Relaxed structures from a DFT study of the etch step (*Si)(*SiH)2SiCl + H2O(g) → (*Si)(*SiH)SiCl(OH) + *SiH2 (H2O breaking the Si-Si chain bond) on Si(110), with one H on each top Si atom

They can include metastable forms, forms that only their symmetry keeps from distorting, and reference structures, such as a clean host or a free molecule. Many lattices were held, and may come from another functional. Learned potentials proposed many of the starting structures, and made any amorphous part.

A slab (1 Cl, 25 H, 1 O and 60 Si atoms), relaxed in r2SCAN+rVV10 with the first 24 atoms held:
87
Lattice="11.531 0 0 0 10.8715 0 0 0 25" pbc="T T F"
H 0 0.874 6
H 3.844 0.874 6
H 7.687 0.874 6
H 1.922 3.203 6
H 5.766 3.203 6
H 9.609 3.203 6
H 0 6.309 6
H 3.844 6.309 6
H 7.687 6.309 6
H 1.922 8.639 6
H 5.766 8.639 6
H 9.609 8.639 6
Si 0 0 7.214
Si 3.844 0 7.214
Si 7.687 0 7.214
Si 1.922 4.077 7.214
Si 5.766 4.077 7.214
Si 9.609 4.077 7.214
Si 0 5.436 7.214
Si 3.844 5.436 7.214
Si 7.687 5.436 7.214
Si 1.922 9.513 7.214
Si 5.766 9.513 7.214
Si 9.609 9.513 7.214
Si 0 1.361 9.126
Si 3.843 1.358 9.128
Si 7.687 1.358 9.128
Si 1.922 2.716 9.126
Si 5.765 2.716 9.127
Si 9.608 2.716 9.124
Si 0 6.795 9.127
Si 3.844 6.795 9.126
Si 7.686 6.796 9.124
Si 1.921 8.154 9.126
Si 5.765 8.154 9.127
Si 9.609 8.153 9.126
Si -0.001 0.004 11.044
Si 3.843 0.001 11.048
Si 7.687 0.002 11.048
Si 1.923 4.072 11.045
Si 5.765 4.076 11.047
Si 9.608 4.073 11.04
Si 0 5.427 11.04
Si 3.843 5.433 11.041
Si 7.687 5.433 11.038
Si 1.919 9.516 11.041
Si 5.766 9.516 11.044
Si 9.611 9.515 11.041
Si 3.842 6.808 12.946
Si 7.688 6.8 12.946
Si 9.617 8.145 12.949
Si 3.84 1.353 12.975
Si 7.695 1.355 12.975
Si 11.527 1.36 12.966
Si 1.922 2.716 12.966
Si 5.767 2.707 12.967
Si 9.609 2.725 12.964
Si 11.529 6.778 12.96
Si 1.909 8.148 12.95
Si 5.767 8.161 12.963
Si 5.771 4.148 14.827
Si 1.925 4.084 14.874
Si 9.609 4.08 14.884
Si 0 5.422 14.881
Si 3.83 5.452 14.859
Si 7.709 5.456 14.87
Si 1.912 9.505 14.861
Si 5.766 9.52 14.881
Si 9.614 9.499 14.861
Si 3.83 10.843 14.877
Si 7.7 10.844 14.877
Si 11.526 10.853 14.869
H 3.787 0.824 16.099
H 7.744 0.825 16.1
H 11.52 0.848 16.088
H 1.947 3.215 16.089
H 9.605 3.18 16.071
H 0.006 6.303 16.087
H 3.858 6.311 16.08
H 7.663 6.337 16.071
H 1.907 8.629 16.072
H 5.766 8.637 16.087
H 9.62 8.624 16.073
Cl 5.749 3.006 16.601
H 7.534 4.092 17.9
O 8.293 4.606 18.204
H 8.687 4.064 18.894

A slab (1 Cl, 25 H, 1 O and 60 Si atoms), relaxed in r2SCAN+rVV10 with the first 24 atoms held:
87
Lattice="11.531 0 0 0 10.8715 0 0 0 25" pbc="T T F"
H 0 0.874 6
H 3.844 0.874 6
H 7.687 0.874 6
H 1.922 3.203 6
H 5.766 3.203 6
H 9.609 3.203 6
H 0 6.309 6
H 3.844 6.309 6
H 7.687 6.309 6
H 1.922 8.639 6
H 5.766 8.639 6
H 9.609 8.639 6
Si 0 0 7.214
Si 3.844 0 7.214
Si 7.687 0 7.214
Si 1.922 4.077 7.214
Si 5.766 4.077 7.214
Si 9.609 4.077 7.214
Si 0 5.436 7.214
Si 3.844 5.436 7.214
Si 7.687 5.436 7.214
Si 1.922 9.513 7.214
Si 5.766 9.513 7.214
Si 9.609 9.513 7.214
Si 0 1.364 9.124
Si 3.845 1.36 9.126
Si 7.689 1.36 9.127
Si 1.924 2.72 9.126
Si 5.766 2.718 9.13
Si 9.609 2.718 9.127
Si 0.002 6.794 9.126
Si 3.845 6.795 9.126
Si 7.687 6.795 9.126
Si 1.923 8.153 9.127
Si 5.768 8.155 9.127
Si 9.611 8.153 9.126
Si 0.003 0.007 11.042
Si 3.847 0.004 11.045
Si 7.692 0.004 11.046
Si 1.926 4.075 11.048
Si 9.609 4.075 11.047
Si 0.002 5.429 11.041
Si 3.845 5.437 11.046
Si 7.688 5.435 11.043
Si 1.922 9.519 11.04
Si 5.769 9.519 11.041
Si 9.615 9.518 11.037
Si 5.766 4.077 11.055
Si 3.847 6.817 12.947
Si 7.688 6.815 12.943
Si 9.62 8.155 12.949
Si 3.842 1.347 12.978
Si 7.694 1.346 12.979
Si 0.001 1.36 12.968
Si 1.926 2.717 12.969
Si 5.767 2.7 12.973
Si 9.609 2.717 12.969
Si 0.002 6.79 12.955
Si 1.916 8.157 12.954
Si 5.768 8.177 12.966
Si 5.768 4.151 14.827
Si 1.926 4.091 14.874
Si 9.609 4.091 14.874
Si 0.001 5.433 14.871
Si 3.83 5.458 14.858
Si 7.705 5.459 14.855
Si 1.917 9.507 14.87
Si 5.769 9.516 14.903
Si 9.619 9.506 14.866
Si 3.835 10.845 14.887
Si 7.701 10.845 14.89
Si 0.002 10.857 14.872
H -0.001 0.855 16.088
H 3.777 0.857 16.085
H 7.756 0.852 16.092
H 1.937 3.231 16.095
H 9.595 3.23 16.095
H 0 6.309 16.081
H 3.86 6.312 16.084
H 7.674 6.315 16.079
H 1.908 8.625 16.077
H 5.768 8.599 16.077
H 9.631 8.624 16.073
Cl 5.772 3.085 16.645
H 5.67 0.776 17.588
O 5.707 10.789 18.027
H 5.838 0.131 18.955

A slab (1 Cl, 25 H, 1 O and 60 Si atoms), relaxed in r2SCAN+rVV10 with the first 24 atoms held:
87
Lattice="11.531 0 0 0 10.8715 0 0 0 25" pbc="T T F"
H 0 0.874 6
H 3.844 0.874 6
H 7.687 0.874 6
H 1.922 3.203 6
H 5.766 3.203 6
H 9.609 3.203 6
H 0 6.309 6
H 3.844 6.309 6
H 7.687 6.309 6
H 1.922 8.639 6
H 5.766 8.639 6
H 9.609 8.639 6
Si 0 0 7.214
Si 3.844 0 7.214
Si 7.687 0 7.214
Si 1.922 4.077 7.214
Si 5.766 4.077 7.214
Si 9.609 4.077 7.214
Si 0 5.436 7.214
Si 3.844 5.436 7.214
Si 7.687 5.436 7.214
Si 1.922 9.513 7.214
Si 5.766 9.513 7.214
Si 9.609 9.513 7.214
Si 0 1.362 9.124
Si 3.844 1.359 9.128
Si 7.687 1.359 9.128
Si 1.923 2.716 9.125
Si 5.766 2.716 9.128
Si 9.608 2.716 9.126
Si 0 6.795 9.127
Si 3.845 6.795 9.124
Si 7.687 6.795 9.125
Si 1.922 8.153 9.126
Si 5.766 8.155 9.128
Si 9.609 8.154 9.126
Si 0 0.004 11.041
Si 3.846 0.004 11.049
Si 7.687 0.005 11.049
Si 1.924 4.071 11.044
Si 5.767 4.076 11.049
Si 9.608 4.071 11.045
Si 0 5.426 11.039
Si 3.844 5.432 11.038
Si 7.689 5.433 11.039
Si 1.921 9.519 11.039
Si 5.767 9.517 11.044
Si 9.611 9.518 11.039
Si 3.843 6.808 12.939
Si 7.69 6.807 12.942
Si 1.913 8.15 12.946
Si 9.618 8.15 12.947
Si 0 1.355 12.965
Si 3.843 1.353 12.979
Si 7.691 1.353 12.98
Si 1.923 2.713 12.964
Si 5.767 2.713 12.975
Si 9.61 2.715 12.967
Si 0 6.784 12.952
Si 5.767 8.163 12.962
Si 5.767 4.161 14.833
Si 1.923 4.085 14.867
Si 9.606 4.087 14.872
Si 0 5.425 14.869
Si 3.822 5.459 14.855
Si 7.71 5.465 14.863
Si 1.917 9.501 14.859
Si 5.767 9.51 14.887
Si 9.615 9.5 14.862
Si 0 10.848 14.867
Si 3.836 10.84 14.88
Si 7.698 10.84 14.881
H 0.002 0.845 16.084
H 3.792 0.823 16.101
H 7.74 0.823 16.102
H 1.937 3.222 16.086
H 9.595 3.223 16.09
H 0.006 6.302 16.079
H 3.829 6.328 16.068
H 7.697 6.33 16.076
H 1.91 8.622 16.068
H 5.767 8.619 16.086
H 9.623 8.621 16.07
Cl 5.768 3.026 16.61
H 5.853 5.127 17.911
O 5.879 6.072 18.108
H 5.086 6.227 18.63

A slab (1 Cl, 25 H, 1 O and 60 Si atoms), relaxed in r2SCAN+rVV10 with the first 24 atoms held:
87
Lattice="11.531 0 0 0 10.8715 0 0 0 25" pbc="T T F"
H 0 0.874 6
H 3.844 0.874 6
H 7.687 0.874 6
H 1.922 3.203 6
H 5.766 3.203 6
H 9.609 3.203 6
H 0 6.309 6
H 3.844 6.309 6
H 7.687 6.309 6
H 1.922 8.639 6
H 5.766 8.639 6
H 9.609 8.639 6
Si 0 0 7.214
Si 3.844 0 7.214
Si 7.687 0 7.214
Si 1.922 4.077 7.214
Si 5.766 4.077 7.214
Si 9.609 4.077 7.214
Si 0 5.436 7.214
Si 3.844 5.436 7.214
Si 7.687 5.436 7.214
Si 1.922 9.513 7.214
Si 5.766 9.513 7.214
Si 9.609 9.513 7.214
Si 0 1.362 9.125
Si 3.844 1.359 9.128
Si 7.687 1.359 9.128
Si 1.923 2.716 9.126
Si 5.765 2.717 9.128
Si 9.608 2.716 9.126
Si 0 6.795 9.127
Si 3.844 6.795 9.124
Si 7.687 6.795 9.124
Si 1.922 8.153 9.126
Si 5.766 8.154 9.127
Si 9.609 8.153 9.126
Si 0 0.004 11.041
Si 3.845 0.003 11.049
Si 7.686 0.003 11.048
Si 1.923 4.072 11.044
Si 5.765 4.076 11.049
Si 9.608 4.072 11.044
Si 0 5.426 11.039
Si 3.843 5.433 11.039
Si 7.688 5.433 11.039
Si 1.921 9.518 11.039
Si 5.766 9.516 11.044
Si 9.611 9.518 11.039
Si 3.842 6.806 12.942
Si 7.689 6.808 12.941
Si 1.913 8.15 12.947
Si 9.619 8.15 12.947
Si 0 1.355 12.965
Si 3.841 1.352 12.978
Si 7.69 1.353 12.978
Si 1.922 2.714 12.965
Si 5.765 2.712 12.974
Si 9.609 2.713 12.965
Si 0 6.783 12.954
Si 5.765 8.162 12.962
Si 5.764 4.16 14.832
Si 1.925 4.085 14.87
Si 9.607 4.085 14.869
Si 0.001 5.423 14.87
Si 3.821 5.462 14.861
Si 7.709 5.459 14.857
Si 1.917 9.5 14.862
Si 5.765 9.511 14.887
Si 9.615 9.502 14.86
Si 0.001 10.849 14.867
Si 3.834 10.841 14.88
Si 7.697 10.84 14.879
H 0 0.846 16.084
H 3.791 0.825 16.1
H 7.741 0.824 16.1
H 1.937 3.221 16.089
H 9.593 3.222 16.089
H -0.001 6.301 16.079
H 3.833 6.328 16.075
H 7.698 6.325 16.072
H 1.91 8.622 16.07
H 5.764 8.621 16.087
H 9.622 8.623 16.069
Cl 5.768 3.027 16.609
H 5.616 5.127 17.931
O 5.595 6.073 18.126
H 6.355 6.213 18.699

A slab (1 Cl, 25 H, 1 O and 60 Si atoms), relaxed in r2SCAN+rVV10 with the first 24 atoms held:
87
Lattice="11.531 0 0 0 10.8715 0 0 0 25" pbc="T T F"
H 0 0.874 6
H 3.844 0.874 6
H 7.687 0.874 6
H 1.922 3.203 6
H 5.766 3.203 6
H 9.609 3.203 6
H 0 6.309 6
H 3.844 6.309 6
H 7.687 6.309 6
H 1.922 8.639 6
H 5.766 8.639 6
H 9.609 8.639 6
Si 0 0 7.214
Si 3.844 0 7.214
Si 7.687 0 7.214
Si 1.922 4.077 7.214
Si 5.766 4.077 7.214
Si 9.609 4.077 7.214
Si 0 5.436 7.214
Si 3.844 5.436 7.214
Si 7.687 5.436 7.214
Si 1.922 9.513 7.214
Si 5.766 9.513 7.214
Si 9.609 9.513 7.214
Si 0.018 1.376 9.111
Si 3.851 1.366 9.13
Si 7.675 1.367 9.125
Si 1.935 2.725 9.122
Si 9.607 2.705 9.116
Si 3.848 6.783 9.139
Si 7.675 6.787 9.121
Si 11.526 6.793 9.118
Si 1.923 8.142 9.118
Si 5.76 8.154 9.126
Si 9.601 8.153 9.123
Si 5.767 2.737 9.17
Si 0.025 0.031 11.023
Si 3.831 0.005 11.045
Si 9.6 4.055 11.031
Si 7.689 5.42 11.033
Si 11.521 5.404 11.009
Si 1.927 9.507 11.023
Si 5.754 9.528 11.033
Si 9.625 9.59 10.984
Si 7.669 0.028 11.051
Si 1.925 4.059 11.054
Si 3.849 5.413 11.062
Si 5.758 4.049 11.16
Si 7.79 6.929 12.815
Si 11.524 6.808 12.87
Si 1.936 8.091 12.894
Si 5.791 8.144 12.922
Si 9.682 8.258 12.875
Si 3.79 1.289 13.019
Si 7.659 1.353 13.008
Si 11.516 1.359 12.967
Si 1.906 2.713 12.989
Si 9.586 2.715 12.966
Si 3.884 6.757 12.98
Si 5.696 2.656 13.129
H 6.542 4.976 14.288
Si 7.843 5.632 14.714
Si 9.623 4.141 14.828
Si 11.512 5.502 14.791
Si 1.855 9.386 14.812
Si 1.857 4.134 14.863
Si 3.808 5.444 14.947
Si 5.771 9.45 14.855
Si 9.617 9.515 14.855
Si 3.78 10.672 14.853
Si 0.013 10.835 14.858
Si 7.675 10.822 14.888
Si 5.461 3.785 15.253
H 7.591 6.426 15.942
H 11.5 6.377 16.003
H 1.813 8.509 16.021
H 5.792 8.553 16.05
H 9.634 8.576 16.017
H 0.079 0.815 16.084
H 7.667 0.809 16.113
H 1.684 3.3 16.083
H 9.608 3.346 16.089
H 3.743 6.347 16.136
H 3.679 0.483 16.158
O 6.839 3.828 16.199
Cl 4.371 2.717 16.75
H 6.734 3.356 17.033

A slab (1 Cl, 25 H, 1 O and 60 Si atoms), relaxed in r2SCAN+rVV10 with the first 24 atoms held:
87
Lattice="11.531 0 0 0 10.8715 0 0 0 25" pbc="T T F"
H 0 0.874 6
H 3.844 0.874 6
H 7.687 0.874 6
H 1.922 3.203 6
H 5.766 3.203 6
H 9.609 3.203 6
H 0 6.309 6
H 3.844 6.309 6
H 7.687 6.309 6
H 1.922 8.639 6
H 5.766 8.639 6
H 9.609 8.639 6
Si 0 0 7.214
Si 3.844 0 7.214
Si 7.687 0 7.214
Si 1.922 4.077 7.214
Si 5.766 4.077 7.214
Si 9.609 4.077 7.214
Si 0 5.436 7.214
Si 3.844 5.436 7.214
Si 7.687 5.436 7.214
Si 1.922 9.513 7.214
Si 5.766 9.513 7.214
Si 9.609 9.513 7.214
Si 3.855 1.367 9.125
Si 7.679 1.366 9.13
Si 11.513 1.377 9.111
Si 1.923 2.705 9.117
Si 9.596 2.725 9.122
Si 0.005 6.793 9.118
Si 3.855 6.787 9.121
Si 7.682 6.783 9.139
Si 9.608 8.142 9.118
Si 1.929 8.153 9.123
Si 5.77 8.155 9.126
Si 5.764 2.737 9.17
Si 7.699 0.005 11.045
Si 11.504 0.031 11.023
Si 1.93 4.055 11.032
Si 0.009 5.404 11.01
Si 3.841 5.421 11.033
Si 5.777 9.527 11.034
Si 9.603 9.507 11.023
Si 1.904 9.59 10.984
Si 3.86 0.027 11.051
Si 9.605 4.059 11.054
Si 7.681 5.412 11.062
Si 5.771 4.05 11.159
Si 3.739 6.93 12.815
Si 0.005 6.807 12.871
Si 5.739 8.144 12.923
Si 9.593 8.091 12.894
Si 1.847 8.258 12.876
Si 7.738 1.29 13.018
Si 0.014 1.358 12.967
Si 3.869 1.352 13.008
Si 1.943 2.714 12.967
Si 9.623 2.713 12.988
Si 7.646 6.757 12.98
Si 5.831 2.656 13.127
H 4.985 4.978 14.281
Si 3.684 5.633 14.713
Si 1.903 4.143 14.828
Si 0.012 5.5 14.792
Si 9.675 9.387 14.812
Si 9.667 4.13 14.863
Si 7.717 5.442 14.946
Si 1.914 9.514 14.855
Si 5.761 9.451 14.856
Si 7.751 10.675 14.854
Si 3.857 10.821 14.888
Si 11.518 10.835 14.858
Si 6.057 3.79 15.249
H 3.937 6.432 15.938
H 0.024 6.375 16.004
H 9.716 8.511 16.022
H 1.897 8.574 16.017
H 3.862 0.809 16.112
H 11.453 0.815 16.085
H 1.92 3.35 16.089
H 9.834 3.294 16.083
H 7.783 6.344 16.135
H 5.741 8.554 16.051
H 7.855 0.488 16.158
O 4.673 3.842 16.19
Cl 7.135 2.717 16.751
H 4.769 3.371 17.025

A slab (1 Cl, 25 H, 1 O and 60 Si atoms), relaxed in r2SCAN+rVV10 with the first 24 atoms held:
87
Lattice="11.531 0 0 0 10.8715 0 0 0 25" pbc="T T F"
H 0 0.874 6
H 3.844 0.874 6
H 7.687 0.874 6
H 1.922 3.203 6
H 5.766 3.203 6
H 9.609 3.203 6
H 0 6.31 6
H 3.844 6.31 6
H 7.687 6.31 6
H 1.922 8.639 6
H 5.766 8.639 6
H 9.609 8.639 6
Si 0 0 7.214
Si 3.844 0 7.214
Si 7.687 0 7.214
Si 1.922 4.077 7.214
Si 5.766 4.077 7.214
Si 9.609 4.077 7.214
Si 0 5.436 7.214
Si 3.844 5.436 7.214
Si 7.687 5.436 7.214
Si 1.922 9.513 7.214
Si 5.766 9.513 7.214
Si 9.609 9.513 7.214
Si 0.007 1.371 9.117
Si 3.849 1.364 9.119
Si 7.687 1.363 9.127
Si 1.929 2.722 9.119
Si 5.77 2.725 9.145
Si 9.607 2.717 9.129
Si 3.848 6.8 9.126
Si 7.681 6.78 9.148
Si 11.519 6.79 9.118
Si 1.91 8.139 9.112
Si 5.773 8.153 9.124
Si 9.602 8.154 9.13
Si 0.012 0.031 11.039
Si 1.928 4.086 11.028
Si 3.848 5.437 11.042
Si 11.519 5.424 11.026
Si 1.912 9.498 11.017
Si 5.783 9.52 11.032
Si 9.628 9.55 11.024
Si 3.832 10.828 10.997
Si 7.697 0.022 11.055
Si 5.747 4.063 11.098
Si 9.6 4.07 11.052
Si 7.683 5.422 11.087
Si 3.765 1.251 12.93
Si 11.516 1.422 12.945
Si 1.934 2.726 12.935
Si 0.002 6.802 12.916
Si 1.931 8.111 12.912
Si 5.794 8.165 12.946
Si 9.645 8.214 12.941
Si 7.666 1.368 12.994
Si 5.663 2.599 12.969
Si 9.572 2.769 13.008
Si 3.89 6.79 12.958
Si 7.73 6.844 12.964
Si 0.042 0.046 14.824
Si 2.005 4.111 14.823
Si 0.115 5.456 14.818
Si 1.866 9.444 14.813
Si 3.791 10.735 14.834
Si 9.7 4.178 14.901
Si 3.952 5.445 14.891
Si 5.776 9.495 14.869
Si 9.653 9.604 14.852
Si 7.683 10.862 14.89
Si 5.458 3.649 15.071
Si 8.216 5.98 15.091
O 7.044 3.517 15.519
H 9.061 7.049 15.68
H 1.893 3.256 16.037
H 7.04 5.941 16.001
H 0.148 6.335 16.027
H 1.81 8.585 16.034
H 3.68 0.666 16.072
H 7.675 0.835 16.119
H 0.101 0.882 16.062
H 9.725 3.337 16.136
H 3.907 6.283 16.125
H 5.784 8.6 16.066
H 9.756 8.837 16.123
H 7.212 3.615 16.464
Cl 4.634 2.833 16.821
